Relaxed structures: FeRu on amorphous HfO2

The learned potential PET-MAD made the oxide and the electrode by melting and quenching. DFT then relaxed the atoms toward forces of 0.1 eV/Å.

A periodic stack of oxide and electrode (Fe48Hf42O84Ru48), relaxed in r2SCAN:
222
Lattice="10.5 0 0 0 10.5 0 0 0 25.7817" pbc="T T T"
O 8.715 2.928 0.146
Hf 5.333 0.054 0.25
Hf 3.878 5.721 0.224
O 6.978 9.166 0.723
O 1.046 2.096 0.901
Hf 6.863 6.98 0.985
O 0.14 7.688 1.03
O 0.563 4.643 1.477
O 3.362 4.213 1.642
O 5.447 5.756 1.644
O 1.897 9.898 1.589
O 8.866 0.582 1.713
O 4.57 9.39 1.675
O 3.019 6.79 1.773
O 6.016 1.088 1.99
Hf 10.423 9.541 1.982
O 8.526 6.345 2.198
Hf 1.845 3.227 2.445
Hf 10.479 6.257 2.43
Hf 3.102 8.626 2.714
Hf 6.932 9.697 2.74
O 6.569 7.756 2.91
O 8.834 8.805 3.023
Hf 4.148 5.378 3.277
O 2.887 1.674 3.362
O 1.028 7.838 3.413
Hf 4.895 1.682 3.536
Hf 9.098 1.658 3.467
O 0.136 3.035 3.596
O 5.3 3.654 3.61
O 0.18 0.244 3.654
O 2.344 4.636 3.989
O 7.962 3.168 4.148
O 4.133 7.327 4.118
O 5.361 10.268 4.079
Hf 8.173 7.244 4.256
O 9.765 5.798 4.376
O 7.929 0.304 4.478
O 2.519 9.6 4.552
Hf 1.611 0.914 4.991
O 6.815 5.921 5.041
Hf 9.634 3.97 5.254
Hf 1.227 8.193 5.412
O 6.933 8.465 5.424
O 9.995 1.686 5.546
Hf 6.319 3.92 5.468
O 4.511 5.127 5.499
O 9.676 8.311 5.519
O 5.63 1.903 5.56
Hf 5.28 7.235 5.779
O 2.579 2.423 5.899
Hf 9.328 10.291 6.031
Hf 6.15 10.395 5.979
O 2.157 6.619 6.138
Hf 2.583 4.507 6.152
O 0.881 10.045 6.428
O 8.086 4 6.528
O 0.585 4.277 6.534
O 4.787 9.108 6.659
O 7.798 10.473 7.175
Ru 3.003 2.077 7.941
Ru 5.376 2.269 7.892
Ru 3.498 6.58 7.911
Ru 8.111 3.188 8.342
Ru 0.354 3.425 8.389
Ru 5.108 9.751 8.615
Ru 1.157 10.493 8.551
Ru 5.347 4.664 8.765
Ru 2.765 4.401 9.003
Ru 0.494 6.15 9.016
Ru 7.139 0.732 9.057
Ru 5.871 7.248 9.055
Ru 2.458 8.341 9.066
Ru 9.6 1.309 9.171
Ru 8.58 7.099 9.616
Fe 3.215 0.087 9.789
Fe 9.221 4.557 9.754
Fe 1.662 2.022 9.879
Fe 6.513 2.805 10.107
Fe 7.127 5.292 10.079
Fe 4.051 6.249 10.244
Fe 0.287 8.353 10.16
Fe 9.065 9.676 10.193
Ru 4.045 2.487 10.387
Fe 0.928 4.356 10.556
Fe 4.447 8.59 10.554
Ru 6.87 9.197 10.822
Fe 1.792 6.724 10.884
Fe 10.111 2.573 11.005
Fe 5.549 0.715 11.123
Ru 0.617 0.16 11.279
Fe 5.385 4.381 11.268
Fe 10.107 6.165 11.345
Fe 2.34 8.988 11.331
Ru 8.04 1.274 11.464
Fe 8.113 3.79 11.631
Ru 6.046 6.93 11.59
Ru 3.021 4.617 11.726
Fe 8.72 7.819 11.837
Fe 3.265 0.647 11.981
Fe 1.634 2.551 12.059
Ru 3.56 7.136 12.471
Fe 0.482 8.375 12.579
Ru 6.284 2.62 12.791
Ru 4.97 9.316 12.767
Fe 9.131 9.907 12.76
Fe 3.898 2.589 12.889
Ru 10.33 4.173 12.856
Ru 7.66 5.533 12.956
Fe 10.233 1.567 13.104
Fe 1.347 6.067 13.097
Fe 6.793 0.28 13.284
Fe 7.276 8.41 13.34
Ru 4.949 4.927 13.529
Fe 2.58 9.499 13.661
Fe 8.426 2.702 13.813
Fe 9.639 6.761 13.851
Ru 1.983 1.33 14.102
Ru 2.386 3.957 14.15
Ru 5.55 7.184 14.322
Fe 0.34 10.069 14.281
Ru 4.504 0.713 14.447
Fe 8.678 0.583 14.748
Ru 1.177 7.817 14.795
Fe 6.876 4.096 14.891
Fe 9.057 4.651 14.859
Ru 3.118 6.309 14.863
Fe 0.209 3.015 14.978
Fe 8.901 8.832 14.973
Fe 6.596 1.788 15.135
Fe 4.56 3.136 15.168
Fe 4.26 8.884 15.186
Fe 0.774 5.358 15.476
Ru 7.646 6.672 15.535
Ru 6.619 9.673 15.519
Fe 5.234 5.373 15.98
Fe 2.622 2.359 16.139
Ru 2.569 10.3 16.146
Ru 8.618 2.617 16.284
Fe 9.866 7.097 16.252
Ru 0.238 1.141 16.502
Fe 2.856 4.597 16.55
Fe 5.529 7.533 16.717
Ru 2.946 7.699 16.929
Ru 0.364 9.119 16.906
Fe 4.577 1.365 16.992
Ru 8.649 10.261 16.977
Ru 6.129 3.411 17.082
Fe 0.867 3.555 17.107
Ru 9.341 4.981 17.203
Ru 4.566 9.528 17.57
Ru 7.063 5.639 17.735
Ru 1.163 6.096 17.751
Ru 4.194 5.917 18.012
Fe 2.077 1.322 18.093
O 5.838 1.871 18.484
Ru 1.993 9.404 18.561
O 8.287 10.414 19.044
Hf 4.133 2.667 19.398
O 5.536 9.118 19.428
O 7.377 6.645 19.513
Hf 6.459 0.346 19.691
Hf 10.146 0.295 19.669
Hf 1.05 3.649 19.696
O 0.532 5.689 19.702
O 3.021 4.363 19.804
O 4.766 6.618 19.821
O 2.325 1.86 20.006
O 10.113 2.218 20.185
Hf 9.164 6.207 20.365
O 1.395 9.927 20.476
O 5.387 3.92 20.614
O 9.823 8.276 20.555
O 4.651 1.011 20.782
Hf 6.194 7.729 20.761
O 8.662 4.338 21.074
O 7.199 1.565 21.15
Hf 1.266 7.962 21.232
Hf 4.063 5.438 21.255
Hf 2.909 0.394 21.502
O 6.954 9.553 21.609
Hf 6.976 3.475 21.667
O 2.352 6.353 21.738
O 9.71 0.316 21.752
O 1.022 3.55 21.825
O 7.944 7.098 22.003
O 3.167 8.973 22.024
O 10.378 6.258 22.19
Hf 9.924 2.334 22.323
O 5.05 7.009 22.343
Hf 9 8.936 22.477
O 3.451 4.279 22.796
O 0.563 8.736 22.928
Hf 6.637 0.641 23.018
Hf 1.432 5.087 23.126
O 5.546 2.444 23.178
O 7.041 4.741 23.226
O 2.599 1.238 23.283
O 8.067 2.334 23.305
O 9.878 4.071 23.618
Hf 8.787 5.918 23.63
Hf 4.03 8.148 23.775
O 8.221 10.236 23.867
O 5.21 9.882 24.02
Hf 3.773 2.817 24.12
O 9.143 7.814 24.249
O 0.058 1.655 24.328
O 2.65 6.643 24.456
O 2.032 3.815 24.771
O 0.236 5.872 24.797
O 2.433 9.182 24.805
Hf 6.965 3.584 24.874
Hf 0.68 7.896 24.876
O 6.752 1.343 25.206
O 5.004 4.036 25.27
O 5.141 7.202 25.299
Hf 1.769 0.529 25.37
Hf 8.855 0.911 25.404
Hf 0.112 3.653 25.522
O 7.721 5.515 25.46
O 3.696 1.28 25.674
O 10.421 9.966 25.674

A periodic stack of oxide and electrode (Fe48Hf42O84Ru48), relaxed in r2SCAN:
222
Lattice="10.5 0 0 0 10.5 0 0 0 25.675" pbc="T T T"
Hf 7.271 0.138 0.074
O 6.244 8.962 0.118
O 4.237 0.959 0.437
Hf 4.902 2.882 0.4
O 9.036 7.895 0.377
O 6.819 2.011 0.663
O 3.402 8.869 0.807
Hf 2.035 7.31 0.902
O 0.72 5.571 0.987
O 8.758 10.35 1.442
O 6.673 6.833 1.693
Hf 5.044 8.118 1.695
O 1.961 0.622 1.785
O 9.287 3.235 1.774
O 3.659 6.475 1.8
Hf 10.42 1.241 1.854
O 3.516 2.937 1.887
O 5.683 4.165 1.871
O 0.965 8.182 2.344
Hf 9.486 8.446 2.321
O 5.649 9.922 2.384
Hf 7.264 2.976 2.541
Hf 3.856 0.705 2.588
O 9.081 6.363 2.625
Hf 10.349 4.699 2.713
Hf 3.859 4.709 2.763
O 5.793 1.733 3.283
O 1.819 4.662 3.341
O 10.405 10.297 3.326
O 8.329 1.518 3.548
O 3.312 9.333 3.478
O 0.453 2.441 3.562
Hf 7.263 6.556 3.665
O 7.924 8.635 3.714
O 5.354 7.383 3.778
Hf 6.864 0.059 3.897
O 7.482 4.52 3.892
O 3.216 1.545 4.315
Hf 1.397 9.114 4.323
O 10.282 7.742 4.488
O 4.124 4.427 4.637
O 10.048 4.916 4.841
Hf 2.092 3.176 4.869
Hf 9.866 1.19 5.011
O 2.289 7.388 5.042
Hf 4.184 8.285 5.229
O 5.382 10.069 5.193
O 8.107 10.433 5.584
O 7.776 6.689 5.668
Hf 0.753 6.244 5.803
O 0.107 9.935 5.777
Hf 8.967 8.558 5.874
O 2.845 9.785 5.948
O 0.96 1.968 6.004
Hf 8.147 4.449 5.977
O 8.743 2.514 6.146
Hf 4.097 0.91 6.177
O 2.073 4.779 6.278
O 3.486 2.802 6.544
O 6.228 4.074 6.477
O 4.561 6.791 6.507
Hf 4.341 4.747 6.731
O 10.318 7.532 6.99
Ru 7.482 1.01 7.29
Ru 0.988 1.215 7.903
Ru 7.151 6.924 7.964
Fe 9.082 2.555 8.118
Ru 2.972 9.976 8.082
Ru 2.235 3.649 8.228
Ru 9.109 5.08 8.349
Ru 6.613 3.34 8.486
Ru 4.352 7.594 8.508
Ru 7.345 9.342 8.538
Ru 5.405 0.681 8.619
Ru 9.518 0.041 8.944
Ru 9.57 7.751 8.9
Ru 0.802 5.484 9.174
Fe 5.631 5.572 9.372
Fe 3.275 5.762 9.503
Ru 1.816 7.855 9.525
Ru 2.912 1.562 9.586
Fe 4.229 3.646 9.643
Fe 7.693 1.477 9.756
Fe 1.287 10.207 9.841
Ru 0.243 2.469 9.951
Fe 6.088 7.887 10.009
Fe 8.453 3.663 10.083
Ru 7.967 6.165 10.236
Ru 4.125 9.631 10.291
Fe 5.281 1.925 10.625
Fe 2.046 3.863 10.662
Fe 6.444 10.286 10.743
Fe 6.326 3.902 10.836
Fe 8.252 8.783 10.786
Fe 10.204 7.229 11.087
Fe 3.954 7.454 11.205
Fe 1.81 6.154 11.275
Ru 9.681 0.366 11.358
Ru 10.272 4.753 11.436
Fe 5.997 6.194 11.594
Fe 2.497 0.416 11.708
Ru 4.028 4.931 11.739
Fe 9.334 2.61 11.939
Ru 1.459 8.793 11.878
Fe 7.262 1.721 12.036
Fe 3.431 2.601 12.211
Fe 7.985 4.436 12.339
Fe 6.149 8.418 12.257
Ru 4.88 0.501 12.505
Ru 8.159 6.953 12.575
Ru 1.049 2.073 12.67
Fe 5.561 3.022 12.821
Fe 7.639 10.069 12.754
Ru 9.728 8.869 12.91
Fe 3.486 9.216 13.092
Fe 2.483 6.924 13.161
Ru 1.855 4.452 13.291
Ru 10.479 6.258 13.529
Ru 4.704 7.024 13.63
Fe 6.323 5.241 13.678
Fe 1.724 0.1 13.878
Ru 8.898 1.359 13.942
Fe 9.928 3.749 13.929
Fe 4.16 4.455 14.191
Fe 6.395 1.065 14.255
Fe 5.605 9.326 14.346
Fe 7.521 3.39 14.541
Fe 2.756 2.472 14.58
Fe 8.46 5.507 14.61
Fe 6.886 7.422 14.666
Ru 1.131 8.205 14.666
Fe 9.09 7.915 15.041
Fe 10.195 10.093 15.032
Fe 0.581 1.723 15.078
Fe 7.86 9.931 15.107
Fe 5.313 2.829 15.151
Ru 3.908 0.513 15.262
Ru 2.605 6.015 15.467
Ru 3.51 8.518 15.493
Ru 1.092 3.936 15.875
Ru 5.35 5.785 15.895
Ru 10.435 6.223 16.179
Ru 7.693 1.687 16.262
Fe 1.675 10.191 16.279
Ru 9.018 4.016 16.355
Fe 6.045 10.44 16.362
Ru 3.572 3.881 16.471
Fe 5.827 8.139 16.559
Fe 6.561 3.943 16.663
Ru 7.747 6.334 16.725
Ru 9.794 0.931 17.019
Ru 2.114 1.824 17.039
Fe 1.744 7.766 17.005
Ru 10.187 8.797 17.016
Ru 4.888 1.793 17.244
Ru 7.835 8.932 17.38
Fe 4.08 9.718 17.43
Ru 3.905 7.033 17.573
Ru 1.768 5.471 17.852
Hf 7.156 1.209 19.035
O 9.172 1.369 19.027
O 1.877 2.342 19.048
O 5 1.854 19.243
Hf 8.086 4.889 19.244
O 7.362 9.647 19.177
O 4.301 9.773 19.399
O 4.219 7.16 19.588
Hf 5.779 8.403 19.668
Hf 3.134 0.882 19.777
O 7.193 3.279 19.852
O 9.906 4.212 19.916
O 4.76 4.544 19.88
O 1.818 5.372 19.867
O 7.124 6.561 19.951
Hf 0.156 2.119 20.11
O 1.231 0.149 20.244
O 9.632 7.331 20.536
Hf 3.55 5.758 20.786
O 6.608 0.933 20.948
Hf 5.339 2.989 20.945
Hf 0.04 9.23 21.122
Hf 0.28 5.789 21.176
O 1.514 7.737 21.377
O 3.61 1.893 21.461
O 9.545 0.842 21.651
O 6.098 8.399 21.713
Hf 7.852 7.139 21.789
O 0.918 2.497 21.933
O 8.909 5.306 22.083
O 4.086 4.263 22.225
O 8.819 8.95 22.215
Hf 7.665 1.019 22.589
O 1.563 5.051 22.588
O 6.439 5.645 22.631
O 3.899 6.917 22.606
O 6.51 2.797 22.686
Hf 2.546 3.079 22.986
O 0.669 9.676 23.014
Hf 2.136 7.871 23.309
Hf 7.785 4.224 23.436
O 8.863 2.516 23.544
O 0.071 6.992 23.462
Hf 0.105 1.418 23.586
Hf 5.46 8.696 23.707
O 6.311 0.058 23.809
Hf 4.774 5.408 23.826
O 2.289 1.281 23.896
O 7.669 7.696 23.89
O 3.545 9.275 23.86
Hf 9.627 8.666 24.191
O 8.786 0.079 24.335
O 0.84 3.339 24.373
Hf 0.5 5.241 24.617
O 3.798 3.756 24.67
O 2.35 6.362 24.756
O 8.913 5.249 24.891
O 6.383 4.607 24.975
O 5.31 6.991 24.959
O 1.178 8.699 25.215
Hf 2.405 0.012 25.463
Hf 7.399 6.554 25.53
O 0.407 0.878 25.587

A periodic stack of oxide and electrode (Fe48Hf42O84Ru48), relaxed in r2SCAN:
222
Lattice="10.5 0 0 0 10.5 0 0 0 25.2541" pbc="T T T"
Hf 2.713 10.069 0.145
O 0.894 0.514 0.162
Hf 3.024 7.024 0.17
O 5.873 0.629 0.335
Hf 0.872 4.449 0.356
Hf 6.371 9.222 0.718
O 9.522 5.602 0.96
O 6.876 5.104 1.098
O 7.856 2.167 1.226
O 10.161 3.116 1.205
O 7.654 7.59 1.238
Hf 9.866 1.049 1.388
O 1.542 6.166 1.447
Hf 10.371 7.453 1.352
O 4.712 2.703 1.525
O 4.349 6.143 1.478
O 2.446 3.685 1.643
O 2.595 8.597 1.571
O 9.841 9.432 1.839
O 3.46 0.376 1.856
Hf 8.476 4.017 2.076
Hf 6.075 1.46 2.296
O 5.287 8.432 2.256
O 7.17 10.227 2.349
Hf 6.215 6.58 2.481
O 1.079 1.272 2.587
Hf 3.015 2.12 2.831
Hf 3.136 5.395 3.08
O 10.117 7.331 3.326
Hf 3.657 9.188 3.255
O 9.262 0.912 3.46
O 6.942 2.892 3.487
Hf 8.577 9.357 3.499
O 7.503 5.331 3.603
O 9.548 3.551 3.706
O 2.749 7.282 3.719
O 4.816 0.706 3.811
O 4.975 5.898 4.002
O 7.385 7.837 4.026
O 4.088 3.541 4.094
O 1.639 4.81 4.252
Hf 0.655 0.657 4.441
O 2.003 9.622 4.392
O 2.191 1.954 4.71
Hf 1.085 7.76 4.874
O 7.405 0.117 5.02
Hf 8.229 2.092 4.996
Hf 6.02 4.292 4.976
O 10.082 9.354 4.978
Hf 8.285 6.449 5.131
O 4.667 8.816 5.182
Hf 0.132 4.133 5.35
O 10.191 1.999 5.689
O 10.258 6.15 5.652
Hf 5.4 0.167 5.787
O 8.329 4.159 5.777
O 6.263 2.389 5.894
Hf 3.248 3.076 6.079
O 6.525 6.145 6.079
O 4.459 4.753 6.344
O 2.464 7.139 6.264
Hf 4.482 7.091 6.323
O 3.897 1.254 6.574
O 1.529 3.671 6.772
Ru 7.734 10.053 7.048
Ru 9.981 8.985 7.106
Ru 9.488 1.44 7.572
Fe 8.748 3.979 7.707
Ru 9.688 6.329 7.669
Fe 7.343 5.969 7.8
Fe 1.877 7.862 7.903
Ru 6.925 2.094 8.016
Ru 5.135 4.414 8.313
Fe 8.11 8.191 8.448
Ru 4.308 1.514 8.577
Ru 0.562 3.561 8.607
Fe 4.077 8.349 8.584
Ru 5.916 9.428 8.615
Ru 0.23 10.19 9.043
Ru 3.66 6.177 9.18
Fe 10.438 7.835 9.228
Fe 7.211 4.294 9.317
Ru 1.18 5.881 9.432
Fe 6.137 6.73 9.445
Ru 8.097 0.26 9.511
Fe 8.909 2.586 9.522
Ru 2.818 10.159 9.465
Ru 3.148 3.634 9.831
Ru 1.396 1.71 9.97
Fe 5.573 2.802 10.016
Fe 9.508 4.795 9.957
Fe 8.459 6.739 10.343
Fe 2.212 7.97 10.302
Ru 5.651 0.326 10.657
Fe 6.937 8.557 10.655
Fe 9.429 8.996 10.789
Fe 5.015 5.074 10.902
Fe 4.533 7.642 10.935
Fe 3.619 1.566 11.024
Fe 9.864 0.867 11.082
Fe 1.045 4.048 11.087
Fe 7.573 1.957 11.33
Fe 2.69 5.759 11.375
Fe 0.283 7.062 11.44
Fe 1.152 9.758 11.382
Ru 7.531 4.583 11.58
Fe 3.489 9.647 11.616
Fe 9.528 3.136 11.736
Fe 6.382 6.693 11.952
Fe 7.869 10.243 11.991
Ru 5.567 2.934 12.304
Ru 1.449 1.595 12.484
Ru 3.088 3.645 12.529
Fe 9.77 5.364 12.454
Ru 8.508 7.704 12.659
Ru 2.232 7.78 12.718
Ru 5.758 9.222 12.68
Fe 10.071 9.573 12.985
Ru 4.276 6.468 13.24
Ru 4.018 0.804 13.368
Ru 9.258 1.215 13.457
Ru 6.658 1.178 13.629
Fe 7.939 3.27 13.571
Fe 1.55 5.458 13.593
Fe 1.93 10.015 13.607
Fe 5.89 4.712 13.818
Fe 7.868 5.668 13.79
Ru 0.122 3.39 13.866
Fe 6.402 7.421 14.24
Ru 0.255 7.61 14.178
Ru 3.921 8.837 14.387
Ru 7.792 9.457 14.405
Fe 4.885 2.715 14.584
Fe 3.716 4.691 14.703
Fe 9.875 5.533 14.774
Ru 2.477 2.605 14.885
Ru 0.543 0.703 15.231
Fe 8.456 7.337 15.447
Ru 2.482 6.734 15.511
Ru 5.554 0.025 15.563
Fe 3.016 0.331 15.599
Fe 7.749 4.438 15.659
Fe 6.837 2.221 15.798
Ru 9.201 2.523 15.815
Fe 1.167 4.61 15.81
Fe 1.664 9.018 15.757
Fe 9.935 9.206 15.816
Ru 4.973 6.635 15.885
Ru 8.13 0.281 16.407
Ru 5.489 4.172 16.359
Fe 6.563 8.522 16.393
Ru 0.129 6.892 16.644
Fe 4.433 1.97 16.715
Ru 4.027 8.921 16.92
Ru 0.964 2.5 16.965
Ru 3.081 4.165 17.04
Ru 9.639 4.555 17.14
Ru 7.26 6.154 17.15
Ru 8.582 8.564 17.57
Ru 5.9 0.443 17.945
O 0.91 6.47 18.699
O 3.615 7.922 18.718
O 1.004 2.611 19.012
O 6.264 6.244 18.998
O 0.814 9.963 18.954
O 6.602 2.382 19.146
O 3.146 4.126 19.097
O 9.461 4.411 19.197
Hf 4.533 2.549 19.419
Hf 4.158 6.023 19.436
Hf 7.456 4.48 19.518
Hf 1.049 4.618 19.55
O 8.991 8.412 19.578
Hf 0.547 8.15 19.683
O 6.176 9.96 19.889
Hf 4.077 9.419 20.008
O 3.369 0.93 20.131
Hf 0.649 1.031 20.067
Hf 7.131 7.775 20.069
O 5.333 4.452 20.419
O 9.234 1.067 20.475
Hf 7.282 1.24 20.75
O 2.627 5.734 20.814
O 4.946 7.511 20.813
O 7.995 6.006 20.895
O 2.119 8.856 20.929
O 7.56 3.278 21.344
O 5.289 1.987 21.463
O 0.489 4.483 21.515
O 0.074 7.341 21.567
O 1.555 1.622 21.814
O 7.061 8.422 21.933
O 4.457 9.791 22.095
Hf 3.575 1.117 22.303
Hf 5.962 4.043 22.381
Hf 9.511 5.697 22.38
O 7.372 0.54 22.702
Hf 2.251 5.014 22.688
O 3.782 3.618 22.752
Hf 1.315 8.444 22.801
O 10.208 9.855 22.83
Hf 5.078 7.944 22.854
O 2.995 7.086 23.168
O 5.726 5.935 23.329
Hf 8.354 9.207 23.28
O 2.198 10.199 23.338
O 8.091 4.77 23.501
Hf 0.58 1.287 23.592
O 0.563 5.535 23.821
O 8.981 7.261 23.768
O 1.53 3.049 24.219
O 5.902 3.031 24.171
O 9.335 1.845 24.263
O 6.6 8.147 24.259
O 3.599 1.348 24.39
Hf 7.346 1.558 24.478
O 2.947 5.064 24.735
Hf 7.413 6.213 24.707
O 4.244 8.678 24.806
O 1.216 8.164 24.885
Hf 3.896 3.218 24.968
O 8.157 10.124 25.058

A periodic stack of oxide and electrode (Fe48Hf42O84Ru48), relaxed in r2SCAN:
222
Lattice="10.5 0 0 0 10.5 0 0 0 25.2975" pbc="T T T"
O 9.404 10.472 0.113
Hf 5.312 4.194 0.168
Hf 2.864 6.86 0.185
O 4.577 0.247 0.266
Hf 2.943 1.761 0.472
Hf 7.136 6.962 0.595
O 1.028 1.093 0.742
O 8.826 5.661 0.941
O 7.046 10.016 0.966
O 8.773 2.6 1.054
O 1.107 6.175 1.278
O 2.883 8.697 1.373
O 3.671 5.487 1.546
Hf 6.911 1.597 1.586
O 5.037 2.66 1.623
O 5.385 7.584 1.609
O 6.475 5.162 1.724
O 0.445 9.186 1.792
Hf 4.812 9.555 1.828
O 2.547 3.215 1.94
Hf 8.953 9.377 1.963
Hf 8.637 4.252 2.32
O 3.139 0.727 2.407
O 7.868 7.723 2.46
Hf 1.779 4.965 2.744
O 0.043 3.689 2.764
O 8.465 0.55 2.882
O 5.7 0.554 3.011
O 7.285 2.935 3.044
Hf 5.04 5.827 3.015
Hf 1.882 9.777 3.091
Hf 3.948 2.475 3.391
O 4.019 9.274 3.784
O 3.162 6.057 4.046
O 0.774 0.731 4.061
O 5.208 4.075 4.052
O 9.477 8.903 4.115
O 8.227 5.273 4.162
O 2.394 3.535 4.417
Hf 7.664 7.556 4.427
Hf 0.499 2.633 4.453
O 0.588 5.447 4.464
O 5.665 7.071 4.481
O 1.785 8.525 4.746
Hf 8.677 0.362 4.903
O 9.077 2.467 4.962
Hf 6.974 3.381 5.033
O 7.154 9.407 4.984
O 4.174 1.535 5.136
Hf 5.368 10.441 5.058
Hf 3.723 7.774 5.221
O 6.874 1.376 5.443
Hf 0.09 8.381 5.897
Hf 2.127 5.084 5.982
Hf 9.532 5.248 5.985
O 8.782 7.224 6.051
O 0.508 3.694 6.307
O 4.747 9.019 6.393
O 9.805 10.169 6.429
O 7.726 4.486 6.557
O 0.564 6.468 6.724
O 3.233 6.602 6.707
Ru 5.439 1.968 6.991
Ru 5.957 4.476 7.73
Ru 3.529 3.718 7.901
Ru 2.107 9.697 7.86
Fe 0.885 3.187 8.133
Ru 8.213 8.201 8.116
Fe 5.365 8.742 8.291
Fe 10.331 9.64 8.342
Ru 3.352 1.296 8.433
Ru 7.529 2.226 8.505
Fe 0.094 6.989 8.57
Ru 3.118 7.427 8.633
Ru 9.107 4.158 8.734
Ru 6.196 6.575 8.806
Fe 0.055 1.525 9.215
Ru 8.303 0.07 9.35
Fe 5.643 0.265 9.334
Fe 5.285 2.626 9.265
Ru 1.79 5.232 9.294
Fe 8.395 6.342 9.563
Fe 3.648 9.569 9.752
Fe 2.389 2.978 9.946
Fe 6.821 4.236 9.896
Fe 1.299 8.573 9.851
Fe 1.761 0.38 10.043
Ru 4.268 5.037 9.994
Fe 9.472 8.283 10.134
Fe 6.997 8.6 10.199
Fe 0.19 3.588 10.382
Fe 4.787 7.665 10.359
Fe 0.06 6.172 10.735
Fe 6.884 1.956 10.756
Ru 3.925 1.306 10.918
Fe 9.171 1.967 11.021
Ru 2.572 6.923 11.135
Ru 8.644 4.581 11.33
Ru 10.331 10.204 11.279
Ru 6.233 5.96 11.543
Fe 5.26 9.769 11.517
Fe 5.446 3.547 11.583
Fe 2.31 9.295 11.807
Ru 7.67 10.366 11.833
Ru 1.355 1.926 11.94
Ru 1.691 4.645 11.962
Ru 8.638 6.984 12.055
Fe 0.375 7.964 12.294
Fe 6.791 8.171 12.587
Ru 4.065 5.341 12.74
Ru 5.743 1.422 12.822
Fe 7.698 2.861 12.808
Fe 10.097 3.45 12.839
Ru 4.351 7.999 12.94
Ru 3.479 2.803 13.14
Fe 9.672 1.194 13.181
Ru 3.643 0.073 13.321
Fe 9.061 9.248 13.423
Ru 0.971 10.145 13.649
Fe 5.874 4.094 13.69
Ru 10.345 5.845 13.744
Ru 2.085 6.971 13.663
Fe 8.082 4.951 13.823
Fe 5.974 9.768 13.79
Fe 7.758 0.673 14.195
Ru 6.104 6.416 14.222
Ru 1.085 2.18 14.529
Fe 8.34 7.378 14.524
Ru 2.17 4.543 14.575
Fe 0.195 8.193 14.737
Fe 6.202 2.275 15.033
Ru 8.793 2.818 14.963
Fe 3.682 1.652 15.227
Ru 3.033 8.945 15.158
Ru 3.838 6.439 15.398
Fe 4.365 3.892 15.502
Fe 5.32 8.376 15.54
Fe 9.736 10.383 15.509
Fe 7.501 9.359 15.677
Fe 5.416 0.197 15.811
Fe 0.245 4.09 15.894
Ru 6.791 4.44 15.945
Fe 1.052 6.347 15.917
Fe 1.642 0.394 15.971
Ru 9.155 5.795 16.063
Ru 7.659 1.093 16.585
Fe 9.333 8.105 16.619
Fe 10.35 1.895 16.735
Ru 6.955 7.1 16.653
Ru 2.257 2.714 16.769
Ru 1.192 8.706 16.874
Ru 5.053 2.276 17.122
Fe 2.528 5.125 17.131
Ru 3.485 0.138 17.36
Ru 8.703 3.687 17.373
Ru 5.013 5.358 17.389
Ru 3.744 7.871 17.41
Ru 6.058 9.34 17.617
O 10.176 8.542 18.368
Hf 10.465 0.075 18.61
O 0.483 2.176 18.611
O 1.532 5.277 18.876
Hf 10.322 6.577 19.014
Hf 7.268 1.474 19.168
O 5.393 2.125 19.175
O 7.862 3.372 19.217
O 5.529 5.301 19.501
O 3.507 7.64 19.473
O 3.269 0.411 19.607
O 8.754 0.095 19.709
Hf 3.55 5.64 19.725
O 8.282 7.043 19.726
O 6.111 9.538 19.717
O 3.071 3.631 19.868
Hf 1.007 3.511 20.045
O 9.718 4.949 20.2
Hf 7.438 5.159 20.156
Hf 4.119 9.274 20.368
O 0.567 0.16 20.616
O 0.771 7.269 20.574
Hf 4.1 2.114 20.66
Hf 7.275 8.376 20.91
O 7.36 1.445 21.259
O 10.143 2.641 21.431
Hf 9.329 0.758 21.642
O 6.7 6.552 21.627
O 2.276 2.302 21.768
O 1.286 4.742 21.817
O 3.537 6.108 21.816
O 2.545 8.861 21.842
O 4.115 0.411 21.958
O 7.724 4.132 21.99
O 5.353 8.605 21.973
Hf 1.932 0.298 22.096
O 5.032 3.15 22.112
Hf 9.698 4.493 22.314
Hf 1.579 6.991 22.3
O 8.373 9.38 22.268
Hf 6.76 2.447 22.91
O 10.016 6.444 22.893
Hf 5.278 6.725 23.1
O 0.249 0.185 23.243
Hf 2.704 3.977 23.265
O 8.674 1.607 23.499
O 6.318 0.436 23.579
Hf 4.588 9.857 23.657
O 2.608 0.064 24.135
O 1.74 5.636 24.129
O 3.894 7.944 24.117
O 4.102 5.378 24.246
Hf 7.833 9.758 24.24
O 9.836 4.188 24.295
O 6.411 8.274 24.299
O 1.523 2.829 24.392
O 6.5 5.68 24.448
O 1.158 7.913 24.4
O 3.99 2.917 24.512
Hf 10.072 2.161 24.912
O 6.652 2.822 24.943
Hf 10.269 6.241 24.918
Hf 0.878 9.796 25.08
O 8.869 7.994 25.244
